Relaxed structures: P2/c ScNbO4(110) on F-43m CdS(110)

2 cells of ScNbO4(110) on 3 of CdS(110), with [1-10] along [1-1-2]; the film is strained by −0.1% and −3.6% in the plane and +2.3% along its normal. The learned potential PET-MAD placed the film on the substrate, for up to three pairs of terminations. DFT then relaxed up to 6 Å on each side of the interface, with the rest of the substrate held and the rest of the film rigid, and the same atoms of each slab alone.

The interface (33 Cd, 20 Nb, 80 O, 33 S and 20 Sc atoms), relaxed in r2SCAN+rVV10:
186
Lattice="4.1451 5.862 0 -8.2902 5.862 0 0 0 56" pbc="T T F"
S -2.065 1.59 7.37
S -6.21 7.452 7.37
S -2.065 7.452 7.37
Cd 0.007 0.443 8.019
Cd -4.138 6.305 8.019
Cd 0.007 6.305 8.019
Cd -2.067 2.965 9.467
Cd 2.078 2.965 9.467
Cd -2.067 8.827 9.467
S -4.14 4.418 9.636
S 0.005 4.418 9.636
S -4.14 10.28 9.636
S -2.069 1.511 11.607
S -6.214 7.373 11.607
S -2.069 7.373 11.607
Cd 0.003 0.048 11.702
Cd -4.142 5.91 11.702
Cd 0.003 5.91 11.702
Cd -2.072 2.931 13.712
Cd 2.072 2.931 13.712
S -4.145 4.396 13.712
S 0 4.397 13.712
Cd -2.072 8.793 13.712
S -4.145 10.258 13.712
Cd 0 0 15.784
S -2.073 1.466 15.784
Cd -4.145 5.862 15.784
Cd 0 5.862 15.784
S -6.218 7.327 15.784
S -2.073 7.328 15.784
Cd -2.072 2.931 17.857
Cd 2.072 2.931 17.857
S -4.145 4.396 17.857
S 0 4.397 17.857
Cd -2.072 8.793 17.857
S -4.145 10.258 17.857
Cd 0 0 19.93
S -2.073 1.466 19.93
Cd -4.145 5.862 19.93
Cd 0 5.862 19.93
S -6.218 7.327 19.93
S -2.073 7.328 19.93
Cd -2.072 2.931 22.002
Cd 2.072 2.931 22.002
S -4.145 4.396 22.002
S 0 4.397 22.002
Cd -2.072 8.793 22.002
S -4.145 10.258 22.002
Cd -8.234 5.898 24.043
Cd -4.212 5.868 24.037
S -2.121 7.282 24.038
S 2.08 7.293 24.03
Cd -0.018 5.869 24.07
S -6.199 7.427 24.14
S -4.268 4.17 25.945
Cd -2.058 2.957 26.058
S -0.016 4.396 26.143
Cd 2.177 3.133 26.184
Cd -2.241 8.625 26.192
S -4.027 10.418 26.199
Cd -4.376 5.786 27.75
Cd 0.21 0.526 27.978
S 2.027 7.215 27.997
Cd -0.153 5.949 28.133
S -2.308 7.127 28.165
S -6.015 7.658 28.311
O -4.63 5.514 30.012
O -3.136 9.422 29.988
O -0.642 2.497 30.226
O 0.665 5.874 30.229
Sc -3.947 7.583 30.443
Nb 1.931 7.38 30.651
Nb -6.107 4.693 30.849
Sc 0.287 4.025 31.041
O -3.254 2.928 31.053
O 2.294 3.9 31.182
O -7.119 6.163 31.18
O -2.225 7.085 31.286
O 2.581 6.717 32.31
O -4.797 7.691 32.383
O -1.412 9.746 32.445
O -0.948 4.762 32.464
Nb -1.618 6.537 32.9
Nb -5.594 9.377 32.918
Sc 0.406 0.698 32.978
O 0.674 2.727 32.987
Sc -3.579 3.541 32.98
O 0.044 7.383 33.231
O -4.013 10.349 33.183
O -3.393 5.527 33.293
O 1.518 4.759 34.045
O -1.953 2.924 34.149
O -6.159 5.961 34.122
O -2.635 7.739 34.125
Nb -0.327 3.85 34.41
Nb -4.472 6.729 34.401
Sc 1.645 6.746 34.364
Sc -2.423 9.738 34.369
O -5.238 8.476 34.842
O -1.028 5.547 34.894
O -0.465 0.754 34.959
O -4.574 3.686 34.963
O 0.252 3.319 36.109
O -3.893 6.25 36.109
O 0.88 7.286 36.197
O -3.265 10.217 36.197
Nb 0.14 0.212 36.65
Nb -4.005 3.143 36.65
Sc -1.876 6.062 36.691
Sc -6.021 8.993 36.691
O -2.365 4.031 36.944
O -6.51 6.962 36.944
O 2.454 5.125 36.976
O -1.691 8.056 36.976
O -0.935 1.421 37.841
O -5.08 4.352 37.841
O -0.259 5.448 37.871
O -4.404 8.379 37.871
Sc -0.747 3.415 38.125
Sc -4.892 6.346 38.125
Nb 1.383 6.331 38.169
Nb -2.762 9.262 38.169
O 0.642 8.052 38.618
O -3.503 10.983 38.618
O 1.269 3.227 38.711
O -2.876 6.158 38.711
O 1.943 5.807 39.866
O -2.202 8.738 39.866
O -1.574 3.912 39.954
O -5.719 6.843 39.954
Nb 1.831 2.701 40.407
Nb -2.314 5.632 40.407
Sc 3.96 5.619 40.448
Sc -0.185 8.55 40.448
O 0 1.751 40.733
O -4.145 4.682 40.733
O -0.674 6.519 40.701
O -4.819 9.45 40.701
O -2.713 2.074 41.627
O 0.756 3.909 41.598
O -6.858 5.005 41.627
O -3.389 6.84 41.598
Nb -1.071 2.957 41.926
Nb -5.217 5.888 41.926
Sc 0.944 5.903 41.882
Sc -3.201 8.834 41.882
O -1.812 4.678 42.375
O -5.957 7.609 42.375
O 2.96 5.715 42.468
O -1.185 8.646 42.468
O -0.458 2.423 43.604
O -4.603 5.354 43.604
O 0.122 6.411 43.714
O -4.024 9.342 43.714
Sc 1.545 2.235 44.217
Sc -2.6 5.166 44.217
Nb 3.533 5.203 44.159
Nb -0.612 8.134 44.159
O -3.094 3.1 44.452
O 1.705 4.226 44.516
O -7.239 6.031 44.452
O -2.44 7.157 44.516
O 2.451 6.423 45.319
O -1.694 9.354 45.319
O -0.972 4.566 45.358
O -5.117 7.497 45.358
Sc -1.382 2.532 45.581
Sc -5.527 5.463 45.581
Nb 0.638 5.496 45.67
Nb -3.507 8.427 45.67
O 0.566 2.161 46.204
O -3.579 5.092 46.204
O -0.205 7.175 46.199
O -4.35 10.106 46.199
O 1.154 5.073 47.374
O -2.991 8.004 47.374
O -1.879 2.996 47.467
O -6.024 5.927 47.467
Nb -3.023 4.352 47.845
Nb -7.168 7.283 47.845
Sc 2.959 4.546 47.944
Sc -1.186 7.478 47.944
O -0.272 0.391 48.596
O -4.417 3.322 48.596
O -2.006 5.718 48.634
O -6.151 8.649 48.634

The strained slab of P2/c ScNbO4(110) alone (20 Nb, 80 O and 20 Sc atoms), relaxed in r2SCAN+rVV10:
120
Lattice="4.1451 5.862 0 -8.2902 5.862 0 0 0 32" pbc="T T F"
O 1.093 6.236 6.639
O -3.052 9.167 6.639
O -0.639 2.769 6.687
O -4.784 5.7 6.687
Sc 0.264 4.486 7.325
Sc -3.882 7.418 7.325
Nb -2.026 1.733 7.429
Nb -6.171 4.665 7.429
O -3.166 3.083 7.833
O -7.311 6.014 7.833
O 2.055 3.942 7.93
O -2.091 6.874 7.93
O -0.694 4.779 9.094
O 2.662 6.86 9.074
O -4.839 7.71 9.094
O -1.483 9.792 9.074
Nb -1.56 6.457 9.635
Nb -5.705 9.388 9.635
Sc -3.686 3.553 9.709
Sc -7.831 6.484 9.709
O 0.054 7.388 9.935
O -4.091 10.319 9.935
O 0.776 2.589 9.983
O -3.369 5.52 9.983
O -1.976 2.991 10.84
O 1.528 4.796 10.783
O -6.121 5.922 10.841
O -2.617 7.727 10.783
Nb -0.306 3.81 11.12
Nb -4.451 6.741 11.12
Sc 1.677 6.786 11.071
Sc -2.468 9.717 11.071
O -1.045 5.538 11.573
O -5.19 8.469 11.573
O -0.466 0.736 11.685
O -4.611 3.667 11.685
O 0.262 3.308 12.823
O -3.883 6.239 12.823
O 0.89 7.275 12.911
O -3.255 10.206 12.911
Nb -3.995 3.132 13.364
Nb -8.14 6.063 13.364
Sc -1.866 6.051 13.405
Sc -6.011 8.982 13.405
O -2.355 4.02 13.658
O 2.464 5.114 13.689
O -6.5 6.951 13.658
O -1.681 8.045 13.689
O -0.925 1.41 14.554
O -5.07 4.341 14.554
O -0.249 5.437 14.584
O -4.394 8.368 14.584
Sc -0.737 3.404 14.839
Sc -4.883 6.335 14.839
Nb 1.393 6.32 14.883
Nb -2.752 9.251 14.883
O 0.652 8.041 15.332
O -3.493 10.972 15.332
O 1.279 3.216 15.425
O -2.866 6.147 15.425
O 1.953 5.796 16.58
O -2.192 8.727 16.58
O -1.564 3.901 16.668
O -5.709 6.832 16.668
Nb 1.841 2.69 17.121
Nb -2.304 5.62 17.121
Sc -0.175 8.539 17.162
Sc -4.32 11.47 17.162
O 0.01 1.74 17.446
O -4.135 4.671 17.446
O -0.664 6.508 17.415
O -4.809 9.439 17.415
O -2.703 2.063 18.341
O 0.766 3.898 18.311
O -6.848 4.994 18.341
O -3.379 6.829 18.311
Nb -1.061 2.946 18.64
Nb -5.207 5.877 18.64
Sc 0.954 5.892 18.596
Sc -3.191 8.823 18.596
O -1.802 4.667 19.089
O -5.947 7.598 19.089
O 2.97 5.704 19.182
O -1.175 8.635 19.182
O -0.448 2.412 20.317
O -4.593 5.343 20.317
O 0.132 6.4 20.428
O -4.013 9.331 20.428
Sc 1.555 2.224 20.931
Sc -2.59 5.154 20.931
Nb 3.543 5.192 20.873
Nb -0.602 8.123 20.873
O -3.083 3.089 21.165
O 1.715 4.215 21.23
O -7.229 6.02 21.165
O -2.43 7.146 21.23
O 2.461 6.412 22.033
O -1.684 9.343 22.033
O -0.962 4.555 22.072
O -5.107 7.486 22.072
Sc -1.372 2.521 22.295
Sc -5.517 5.452 22.295
Nb 0.648 5.485 22.384
Nb -3.497 8.416 22.384
O 0.576 2.15 22.918
O -3.569 5.081 22.918
O -0.195 7.164 22.913
O -4.34 10.095 22.913
O 1.164 5.061 24.088
O -2.981 7.992 24.088
O -1.869 2.985 24.18
O -6.014 5.916 24.18
Nb -3.013 4.341 24.559
Nb -7.158 7.272 24.559
Sc 2.969 4.535 24.658
Sc -1.176 7.466 24.658
O -0.262 0.38 25.309
O -4.407 3.311 25.309
O -1.996 5.707 25.348
O -6.141 8.638 25.348
